Relaxed structures from a DFT study of these cases:
- a Si vacancy near the interface of nitrided SiO2 on 4H-SiC(11-20)
- a Si vacancy with added 4 H near the interface of nitrided SiO2 on 4H-SiC(11-20)

They can include metastable forms and reference structures, such as a clean host or a free molecule. Learned potentials proposed many of the starting structures, and made any amorphous part.

A periodic cell (C68H8N12O60Si106), relaxed in r2SCAN:
254
Lattice="10.6618 0 0 0 10.0772 0 0.2082 1.0451 27.3764" pbc="T T T"
Si 2.64 0.173 0.599
C 2.729 2.133 0.559
Si 0.953 2.884 0.634
Si 8.02 0.403 0.727
Si 9.956 5.388 0.681
Si 6.202 7.818 0.711
C 6.308 9.691 0.699
Si 6.273 2.856 0.78
N 0.881 4.646 0.849
Si 4.593 5.289 0.775
Si 0.939 7.844 0.772
N 1.009 9.608 0.848
N 7.859 2.154 0.905
N 6.217 4.609 0.894
N 4.628 7.041 0.903
N 10.013 7.139 0.896
C 0.046 2.131 2.13
C 8.939 4.67 2.121
C 3.624 9.662 2.125
Si 0.08 0.242 2.17
Si 5.381 0.266 2.199
C 5.353 2.15 2.242
Si 3.588 2.748 2.2
Si 8.917 2.78 2.174
C 3.588 4.645 2.216
Si 1.824 5.276 2.201
Si 7.169 5.287 2.196
C 1.879 7.157 2.218
C 7.209 7.174 2.151
Si 3.651 7.756 2.207
Si 8.984 7.802 2.18
C 8.967 9.704 2.155
Si 2.725 0.222 3.71
Si 8.074 0.252 3.734
C 2.699 2.121 3.724
C 8.069 2.154 3.748
Si 0.924 2.756 3.72
C 0.94 4.648 3.745
Si 9.827 5.287 3.725
C 9.835 7.188 3.747
Si 6.304 7.802 3.734
C 0.944 9.69 3.737
C 6.291 9.694 3.726
Si 6.277 2.771 3.762
C 6.29 4.664 3.757
Si 4.5 5.278 3.76
C 4.522 7.179 3.763
Si 0.962 7.797 3.753
Si 0.066 0.243 5.281
Si 5.4 0.243 5.272
C 0.056 2.137 5.272
C 5.387 2.139 5.287
Si 3.606 2.755 5.273
Si 8.944 2.766 5.288
C 3.61 4.644 5.288
C 8.944 4.655 5.272
Si 1.832 5.277 5.283
Si 7.169 5.288 5.29
C 1.847 7.174 5.285
C 7.181 7.182 5.275
Si 3.627 7.8 5.29
Si 8.955 7.803 5.285
C 3.62 9.689 5.261
C 8.951 9.693 5.276
C 2.722 2.136 6.817
C 8.054 2.142 6.826
Si 0.946 2.761 6.814
Si 6.277 2.766 6.823
C 0.947 4.649 6.821
C 6.281 4.655 6.826
Si 4.504 5.281 6.824
Si 9.834 5.286 6.816
C 4.512 7.177 6.824
C 9.841 7.179 6.82
Si 0.957 7.799 6.82
Si 6.289 7.803 6.82
C 0.954 9.689 6.824
C 6.284 9.691 6.81
Si 2.73 10.319 6.812
Si 8.06 10.323 6.818
C 1.855 7.176 8.348
C 5.389 2.137 8.354
C 10.718 2.137 8.354
Si 3.614 2.762 8.359
Si 8.941 2.765 8.365
C 3.614 4.65 8.359
C 8.943 4.653 8.357
Si 1.84 5.282 8.354
Si 7.168 5.298 8.363
C 7.168 7.187 8.354
Si 3.633 7.799 8.364
Si 8.946 7.799 8.358
C 3.62 9.69 8.354
C 8.949 9.691 8.358
Si 5.4 10.317 8.351
Si 10.724 10.32 8.365
C 2.717 2.134 9.903
C 8.05 2.141 9.91
Si 0.94 2.756 9.893
Si 6.273 2.779 9.884
C 0.944 4.644 9.889
C 6.279 4.655 9.896
Si 4.508 5.285 9.895
Si 9.831 5.286 9.893
C 4.519 7.179 9.909
C 9.862 7.178 9.878
Si 0.958 7.797 9.874
C 0.956 9.687 9.913
C 6.287 9.692 9.886
Si 2.729 10.318 9.897
Si 8.06 10.322 9.899
Si 6.318 7.789 9.956
C 10.718 2.127 11.435
C 5.378 2.178 11.413
Si 3.593 2.771 11.439
C 3.614 4.648 11.425
C 8.941 4.634 11.443
Si 1.836 5.271 11.414
Si 7.174 5.325 11.417
C 7.243 7.147 11.409
C 1.836 7.177 11.401
Si 3.609 7.798 11.425
Si 8.944 7.789 11.405
C 3.618 9.701 11.446
C 8.953 9.692 11.44
Si 5.396 10.366 11.387
Si 8.936 2.753 11.452
Si 10.726 10.307 11.462
H 5.465 7.388 12.823
Si 9.859 5.273 12.941
C 6.289 9.882 12.942
C 2.679 2.147 13.033
C 8.04 2.146 13.039
Si 0.908 2.724 12.994
Si 6.254 2.778 12.971
C 0.941 4.628 12.973
C 6.266 4.666 13.016
Si 4.457 5.271 12.986
C 4.426 7.128 12.995
C 9.9 7.161 12.953
Si 1.009 7.788 12.96
H 6.217 8.803 12.956
Si 2.716 10.341 12.988
Si 8.09 10.322 12.992
C 0.962 9.677 13.071
H 7.193 7.25 13.207
N 10.602 2.009 14.322
N 5.234 2.186 14.291
N 3.484 4.624 14.32
N 2 7.115 14.26
N 7.414 7.104 14.291
Si 1.884 5.374 14.408
Si 9.076 7.847 14.439
N 9.034 9.588 14.354
Si 5.338 10.509 14.382
Si 9.019 2.751 14.529
Si 3.636 2.881 14.472
C 9.021 4.653 14.55
Si 7.261 5.258 14.464
Si 3.582 7.835 14.473
C 3.653 9.702 14.475
Si 10.633 10.342 14.556
H 6.696 7.575 14.843
H 3.133 10.055 15.376
O 6.323 10.04 15.58
O 0.93 5.136 15.734
H 8.44 2.259 15.8
O 6.474 4.996 15.837
O 9.695 7.114 15.77
Si 9.999 5.488 15.926
O 4.247 7.348 15.889
O 3.13 2.52 16
O 0.461 9.902 16.079
O 4.148 4.684 17.127
Si 6.381 10.015 17.168
Si 5.723 5.062 17.253
Si 3.325 3.319 17.412
O 9.533 5.049 17.411
Si 4.621 7.612 17.44
O 7.76 9.327 17.588
O 6.41 1.429 17.733
O 5.125 9.131 17.662
Si 0.531 9.985 17.713
O 5.818 6.577 17.796
O 0.373 1.456 18.119
O 1.896 3.582 18.091
O 6.401 4.003 18.255
O 1.952 9.466 18.286
O 3.382 7.344 18.436
O 4.217 2.5 18.501
O 10.075 9.145 18.553
Si 5.825 2.56 18.704
Si 0.938 2.661 19.018
Si 9.866 5.02 18.995
Si 8.524 9.274 19.007
O 0.423 6.048 19.312
Si 2.73 8.514 19.345
O 10.316 3.538 19.455
O 7.887 8.014 19.789
O 8.606 5.486 19.909
O 8.263 10.582 19.935
O 3.946 9.287 20.07
O 6.302 2.308 20.208
O 1.807 2.143 20.273
O 1.772 7.911 20.502
Si 0.651 6.785 20.743
Si 8.424 6.859 20.774
Si 7.205 1.194 20.961
O 9.891 7.399 21.234
Si 4.561 9.767 21.48
O 6.147 10.135 21.454
Si 2.351 1.825 21.748
O 3.748 1.033 21.828
O 1.033 5.703 21.891
O 7.453 6.624 22.032
O 8.053 1.959 22.111
O 1.18 0.96 22.471
O 4.304 8.578 22.543
O 2.651 3.159 22.621
O 9.686 4.106 22.635
O 7.006 4.215 22.934
Si 8.329 3.272 23.033
Si 0.182 5.146 23.159
Si 6.838 5.79 23.297
O 5.302 6.299 23.56
Si 4.943 7.877 23.849
O 10.177 6.357 23.966
O 6.398 8.526 24.054
Si 1.029 10.835 24.07
Si 2.323 3.387 24.192
O 1.21 4.54 24.238
O 10.14 10.715 24.434
O 1.92 9.582 24.521
O 8.59 2.783 24.561
O 7.693 5.977 24.668
O 1.654 2.054 24.815
O 8.891 8.255 25.04
O 7.565 10.521 25.006
O 3.609 3.744 25.083
Si 9.101 6.656 25.114
O 4.015 8.219 25.14
Si 8.9 1.33 25.192
Si 7.437 8.932 25.196
Si 2.857 9.171 25.773
Si 4.05 3.994 26.617
O 9.544 6.123 26.576
O 6.913 8.399 26.621
O 3.399 10.492 26.611
O 9.174 1.316 26.776
O 5.603 3.477 26.825
H 0.418 3.618 26.775
O 4.119 5.623 26.84
O 1.89 8.368 26.793
H 5.976 11.084 27.186

A periodic cell (C68H8N12O60Si106), relaxed in r2SCAN:
254
Lattice="10.6618 0 0 0 10.0772 0 0.2082 1.0451 27.3764" pbc="T T T"
Si 2.636 0.174 0.598
C 2.726 2.135 0.559
Si 0.95 2.885 0.634
Si 8.017 0.404 0.727
Si 9.953 5.39 0.681
Si 6.198 7.82 0.709
C 6.304 9.694 0.698
Si 6.27 2.858 0.779
N 0.878 4.648 0.849
Si 4.59 5.291 0.775
Si 0.936 7.846 0.771
N 1.006 9.609 0.847
N 7.856 2.155 0.904
N 6.214 4.611 0.893
N 4.624 7.043 0.903
N 10.01 7.141 0.895
C 0.043 2.133 2.13
C 8.936 4.672 2.121
C 7.206 7.176 2.148
C 3.62 9.664 2.125
Si 0.077 0.244 2.169
Si 5.377 0.268 2.198
C 5.35 2.151 2.241
Si 3.585 2.75 2.2
Si 8.914 2.782 2.173
C 3.585 4.647 2.216
Si 1.821 5.278 2.2
Si 7.166 5.289 2.195
C 1.876 7.159 2.217
Si 3.647 7.758 2.206
Si 8.98 7.804 2.178
C 8.964 9.705 2.155
Si 2.721 0.224 3.709
Si 8.071 0.254 3.733
C 2.696 2.123 3.724
C 8.066 2.156 3.747
Si 0.921 2.757 3.72
C 0.937 4.65 3.744
Si 9.824 5.288 3.724
C 9.832 7.189 3.745
Si 6.3 7.804 3.728
C 0.94 9.692 3.736
C 6.288 9.697 3.725
Si 6.273 2.772 3.76
C 6.287 4.666 3.755
Si 4.497 5.28 3.759
C 4.519 7.181 3.762
Si 0.959 7.8 3.752
Si 0.063 0.245 5.28
Si 5.397 0.245 5.271
C 0.052 2.139 5.272
C 5.384 2.14 5.285
Si 3.602 2.757 5.273
Si 8.941 2.767 5.287
C 3.607 4.647 5.287
C 8.941 4.657 5.27
Si 1.829 5.279 5.282
Si 7.167 5.289 5.287
C 1.844 7.176 5.283
C 7.178 7.183 5.268
Si 3.623 7.803 5.288
Si 8.952 7.806 5.281
C 3.616 9.692 5.261
C 8.947 9.695 5.275
C 2.72 2.14 6.817
C 8.051 2.143 6.826
Si 0.943 2.763 6.814
Si 6.273 2.766 6.822
C 0.945 4.652 6.82
C 6.277 4.655 6.823
Si 4.5 5.283 6.823
Si 9.833 5.286 6.813
C 4.508 7.179 6.824
C 9.84 7.181 6.815
Si 0.955 7.803 6.817
Si 6.283 7.807 6.805
C 0.951 9.692 6.823
C 6.28 9.694 6.809
Si 2.727 10.323 6.812
Si 8.057 10.326 6.817
C 1.848 7.179 8.347
C 7.172 7.182 8.332
Si 8.948 7.805 8.347
C 5.385 2.142 8.351
C 10.716 2.14 8.354
Si 3.61 2.765 8.361
Si 8.939 2.763 8.367
C 3.612 4.655 8.359
C 8.942 4.653 8.354
Si 1.837 5.284 8.354
Si 7.167 5.289 8.355
Si 3.622 7.807 8.361
C 3.615 9.695 8.355
C 8.947 9.694 8.356
Si 5.394 10.326 8.353
Si 10.723 10.323 8.367
C 2.717 2.142 9.905
C 8.048 2.142 9.911
Si 0.94 2.758 9.895
Si 6.266 2.768 9.89
C 0.944 4.647 9.89
C 6.279 4.655 9.894
Si 4.504 5.289 9.897
Si 9.832 5.282 9.889
C 4.511 7.186 9.908
C 9.855 7.177 9.871
Si 0.957 7.805 9.874
Si 6.291 7.813 9.869
C 0.952 9.693 9.915
C 6.283 9.695 9.882
Si 2.732 10.325 9.905
Si 8.057 10.323 9.901
C 7.253 7.148 11.332
C 10.717 2.135 11.436
C 5.379 2.17 11.412
Si 3.602 2.773 11.445
C 8.936 4.64 11.438
C 3.618 4.661 11.431
Si 1.835 5.276 11.418
Si 7.166 5.284 11.425
C 1.824 7.182 11.404
Si 3.601 7.818 11.437
Si 8.985 7.819 11.394
C 3.614 9.709 11.448
C 8.948 9.699 11.444
Si 8.934 2.748 11.461
Si 5.428 10.318 11.451
Si 10.721 10.317 11.468
H 6.779 7.655 12.171
Si 9.848 5.279 12.945
C 2.678 2.157 13.032
C 8.051 2.15 13.043
Si 0.909 2.732 12.997
Si 6.255 2.751 12.981
C 0.933 4.637 12.972
C 6.274 4.695 13.02
Si 4.463 5.298 12.994
C 4.401 7.156 13.016
C 9.862 7.171 12.956
H 5.383 7.617 12.976
Si 0.991 7.798 12.964
C 6.299 9.8 12.955
Si 2.717 10.348 12.992
Si 8.029 10.295 13.006
C 0.957 9.686 13.071
H 6.747 7.724 14.09
N 10.609 2.024 14.328
N 5.231 2.181 14.29
N 3.488 4.634 14.317
N 1.957 7.117 14.267
Si 5.369 10.461 14.335
Si 1.884 5.372 14.407
N 9.042 9.601 14.367
Si 9.019 2.758 14.527
Si 3.648 2.882 14.471
Si 7.252 5.257 14.492
Si 3.531 7.854 14.486
Si 9.096 7.874 14.47
C 3.644 9.713 14.48
C 9.019 4.673 14.558
Si 10.632 10.358 14.558
N 7.397 7.153 14.655
H 3.14 10.095 15.378
H 7.128 7.35 15.625
O 6.321 10.095 15.6
O 0.946 5.106 15.739
H 8.447 2.277 15.806
O 6.461 4.878 15.839
O 9.768 7.122 15.767
Si 10.025 5.489 15.93
O 4.164 7.347 15.906
O 3.124 2.536 15.999
O 0.465 9.912 16.08
O 4.131 4.695 17.146
Si 5.711 5.043 17.25
Si 6.361 10.035 17.176
Si 3.312 3.323 17.415
O 9.539 5.064 17.413
Si 4.61 7.613 17.431
O 7.729 9.314 17.596
O 5.848 6.589 17.702
O 5.105 9.135 17.653
Si 0.531 9.968 17.714
O 6.41 1.431 17.785
O 0.394 1.435 18.141
O 1.884 3.582 18.096
O 6.373 4.02 18.298
O 1.943 9.409 18.275
O 4.202 2.503 18.507
O 3.428 7.32 18.487
O 10.056 9.144 18.545
Si 5.806 2.568 18.735
Si 0.937 2.656 19.027
Si 9.869 5.017 18.998
Si 8.508 9.276 19.007
O 0.431 6.036 19.324
O 10.306 3.528 19.45
Si 2.736 8.498 19.358
O 7.885 8.014 19.799
O 8.609 5.487 19.909
O 8.247 10.585 19.936
O 3.928 9.314 20.076
O 6.279 2.318 20.241
O 1.811 2.156 20.285
O 1.78 7.898 20.518
Si 0.655 6.775 20.754
Si 8.427 6.857 20.778
Si 7.195 1.195 20.969
O 9.895 7.393 21.238
Si 4.553 9.773 21.489
O 6.141 10.132 21.462
Si 2.35 1.831 21.759
O 3.748 1.04 21.853
O 1.034 5.695 21.904
O 7.456 6.619 22.036
O 8.051 1.954 22.119
O 1.177 0.964 22.475
O 4.296 8.576 22.543
O 2.642 3.167 22.631
O 9.681 4.104 22.639
O 7.001 4.211 22.939
Si 8.324 3.269 23.038
Si 0.176 5.141 23.168
Si 6.835 5.787 23.299
O 5.299 6.298 23.559
Si 4.939 7.876 23.847
O 10.17 6.356 23.968
O 6.393 8.526 24.052
Si 1.026 10.835 24.073
Si 2.315 3.387 24.201
O 1.196 4.534 24.255
O 10.137 10.713 24.437
O 1.917 9.58 24.521
O 8.588 2.783 24.566
O 7.686 5.977 24.672
O 1.653 2.05 24.823
O 8.886 8.255 25.041
O 7.561 10.521 25.006
O 3.604 3.747 25.087
Si 9.095 6.656 25.116
O 4.012 8.218 25.141
Si 8.897 1.328 25.193
Si 7.431 8.932 25.194
Si 2.855 9.171 25.773
Si 4.047 3.997 26.619
O 9.539 6.123 26.578
O 6.906 8.4 26.619
O 3.397 10.492 26.612
O 9.171 1.315 26.778
O 5.6 3.478 26.825
H 0.414 3.619 26.776
O 4.116 5.625 26.841
O 1.888 8.368 26.794
H 5.973 11.086 27.184

A periodic cell (C68H8N12O60Si106), relaxed in r2SCAN:
254
Lattice="10.6618 0 0 0 10.0772 0 0.2082 1.0451 27.3764" pbc="T T T"
Si 2.64 0.165 0.602
C 2.729 2.126 0.565
Si 0.954 2.876 0.639
Si 8.021 0.396 0.731
Si 9.956 5.381 0.685
Si 6.202 7.811 0.714
C 6.308 9.684 0.704
Si 6.273 2.849 0.784
Si 4.593 5.282 0.78
Si 0.94 7.837 0.776
N 7.859 2.146 0.911
N 0.881 4.639 0.854
N 6.218 4.601 0.899
N 4.628 7.034 0.909
N 10.014 7.132 0.901
N 1.01 9.6 0.853
C 0.046 2.123 2.135
C 8.939 4.663 2.126
C 3.623 9.655 2.131
Si 0.08 0.234 2.174
Si 5.381 0.259 2.203
C 5.353 2.142 2.247
Si 3.588 2.74 2.205
Si 8.917 2.773 2.178
C 3.588 4.637 2.221
Si 1.825 5.268 2.205
Si 7.17 5.28 2.199
C 1.879 7.149 2.223
C 7.21 7.167 2.154
Si 3.65 7.748 2.211
Si 8.984 7.795 2.183
C 8.967 9.696 2.16
Si 2.725 0.214 3.714
Si 8.075 0.244 3.738
C 2.699 2.114 3.729
Si 0.924 2.748 3.725
Si 9.827 5.279 3.729
Si 6.304 7.795 3.734
C 0.944 9.683 3.743
C 6.292 9.687 3.731
C 8.069 2.147 3.753
Si 6.277 2.763 3.765
C 0.94 4.641 3.75
C 6.29 4.657 3.76
Si 4.5 5.27 3.764
C 4.523 7.171 3.768
C 9.836 7.18 3.751
Si 0.963 7.79 3.757
Si 0.066 0.236 5.286
Si 5.4 0.235 5.275
C 0.056 2.13 5.278
C 5.387 2.131 5.291
Si 3.606 2.747 5.278
Si 8.944 2.758 5.292
C 3.61 4.637 5.292
C 8.945 4.647 5.276
Si 1.833 5.269 5.287
Si 7.17 5.279 5.291
C 1.847 7.167 5.29
C 7.182 7.173 5.275
Si 3.626 7.793 5.293
Si 8.956 7.796 5.287
C 3.62 9.682 5.267
C 8.951 9.685 5.281
C 2.723 2.129 6.823
C 8.054 2.134 6.832
Si 0.946 2.753 6.82
Si 6.277 2.757 6.827
C 0.948 4.642 6.826
C 6.281 4.646 6.827
Si 4.504 5.273 6.828
Si 9.836 5.277 6.819
C 4.512 7.169 6.83
C 9.843 7.171 6.822
Si 0.958 7.793 6.824
Si 6.288 7.795 6.811
C 0.953 9.682 6.83
C 6.283 9.684 6.815
Si 2.729 10.312 6.817
Si 8.061 10.316 6.823
C 7.176 7.174 8.342
C 5.388 2.131 8.358
C 10.72 2.13 8.361
Si 3.612 2.755 8.367
Si 8.943 2.755 8.372
C 3.615 4.644 8.365
C 8.946 4.644 8.36
Si 1.84 5.274 8.361
Si 7.17 5.279 8.36
C 1.852 7.169 8.354
Si 3.625 7.794 8.367
Si 8.954 7.794 8.356
C 3.617 9.684 8.361
C 8.95 9.684 8.365
Si 0.064 10.313 8.374
Si 5.395 10.316 8.353
C 2.719 2.13 9.912
C 8.051 2.132 9.916
Si 0.941 2.749 9.903
Si 6.272 2.763 9.892
C 0.948 4.638 9.896
C 6.282 4.643 9.895
Si 4.507 5.276 9.902
Si 9.836 5.271 9.898
C 4.516 7.174 9.912
C 9.862 7.168 9.879
Si 0.965 7.791 9.886
Si 6.293 7.8 9.88
C 0.954 9.68 9.923
C 6.283 9.689 9.89
Si 2.729 10.313 9.909
Si 8.062 10.316 9.908
C 7.264 7.131 11.324
C 10.718 2.123 11.443
C 5.385 2.17 11.427
C 3.618 4.647 11.434
C 8.943 4.627 11.444
Si 1.836 5.266 11.428
Si 7.172 5.265 11.429
C 1.839 7.174 11.417
Si 3.617 7.799 11.445
Si 8.998 7.797 11.414
Si 5.396 10.352 11.409
Si 8.937 2.744 11.465
Si 3.596 2.766 11.454
C 3.617 9.698 11.457
C 8.948 9.689 11.454
Si 10.727 10.305 11.479
H 6.834 7.492 12.247
C 2.677 2.146 13.042
Si 0.903 2.722 13.01
Si 6.26 2.792 12.991
C 0.937 4.627 12.977
C 6.279 4.692 13.026
Si 4.464 5.272 13.002
Si 9.85 5.276 12.959
C 4.414 7.13 13.025
C 9.875 7.164 12.963
H 5.457 7.405 13.05
Si 0.989 7.783 12.981
C 6.29 9.876 12.967
Si 2.71 10.339 13.004
Si 8.093 10.32 13.028
C 8.042 2.149 13.051
H 6.23 8.808 13.131
C 0.957 9.673 13.082
N 10.597 2.007 14.33
N 5.23 2.194 14.295
N 3.485 4.62 14.324
N 1.977 7.107 14.273
Si 1.884 5.363 14.418
N 9.029 9.584 14.372
Si 5.334 10.522 14.402
Si 9.019 2.772 14.546
Si 3.633 2.883 14.484
Si 7.264 5.348 14.51
N 7.439 7.09 14.541
Si 3.549 7.832 14.499
Si 9.014 7.819 14.487
C 3.649 9.703 14.49
C 9.026 4.67 14.562
Si 10.619 10.336 14.573
H 6.731 7.583 15.073
H 3.126 10.063 15.387
O 6.317 10.066 15.601
O 0.956 5.088 15.747
O 9.845 7.135 15.749
H 8.438 2.271 15.812
O 6.432 4.858 15.812
Si 10.034 5.505 15.928
O 4.2 7.337 15.911
O 3.13 2.513 16.009
O 0.467 9.906 16.09
O 4.136 4.675 17.149
Si 5.723 5.022 17.237
Si 6.384 10.005 17.186
Si 3.318 3.309 17.426
O 9.546 5.069 17.412
Si 4.632 7.583 17.448
O 7.77 9.325 17.594
O 5.843 6.549 17.747
O 5.139 9.102 17.669
Si 0.537 9.962 17.724
O 6.403 1.409 17.774
O 0.383 1.429 18.145
O 1.887 3.568 18.099
O 6.388 3.99 18.279
O 1.959 9.423 18.28
O 4.206 2.486 18.517
O 3.42 7.315 18.478
O 10.079 9.129 18.568
Si 5.813 2.55 18.729
Si 0.932 2.65 19.029
Si 9.871 5.017 18.994
Si 8.528 9.268 19.015
O 0.436 6.032 19.328
O 10.306 3.528 19.45
Si 2.743 8.494 19.356
O 7.888 8.011 19.801
O 8.613 5.483 19.911
O 8.263 10.576 19.946
O 3.944 9.295 20.077
O 6.292 2.303 20.235
O 1.804 2.147 20.289
O 1.783 7.899 20.516
Si 0.659 6.774 20.754
Si 8.43 6.853 20.778
Si 7.205 1.186 20.972
O 9.898 7.389 21.242
Si 4.562 9.764 21.488
O 6.149 10.125 21.468
O 3.749 1.03 21.845
Si 2.352 1.82 21.759
O 1.04 5.696 21.907
O 7.46 6.615 22.039
O 8.056 1.948 22.124
O 1.181 0.954 22.48
O 4.301 8.572 22.549
O 2.648 3.154 22.633
O 9.688 4.099 22.644
O 7.007 4.206 22.943
Si 8.331 3.264 23.04
Si 0.184 5.138 23.17
Si 6.841 5.783 23.3
O 5.304 6.292 23.563
Si 4.944 7.87 23.85
O 10.179 6.35 23.975
O 6.398 8.52 24.058
Si 1.03 10.827 24.078
Si 2.32 3.379 24.202
O 1.205 4.529 24.255
O 10.141 10.705 24.443
O 1.92 9.572 24.529
O 8.593 2.777 24.57
O 7.692 5.971 24.675
O 1.655 2.044 24.827
O 8.891 8.249 25.049
O 7.566 10.514 25.015
O 3.608 3.736 25.091
Si 9.1 6.649 25.12
O 4.017 8.21 25.146
Si 8.901 1.322 25.197
Si 7.436 8.925 25.2
Si 2.859 9.162 25.778
Si 4.05 3.987 26.622
O 9.541 6.115 26.583
O 6.911 8.391 26.625
O 3.401 10.483 26.618
O 9.176 1.309 26.783
O 5.603 3.469 26.831
H 0.418 3.61 26.781
O 4.119 5.615 26.846
O 1.894 8.359 26.8
H 5.977 11.077 27.19
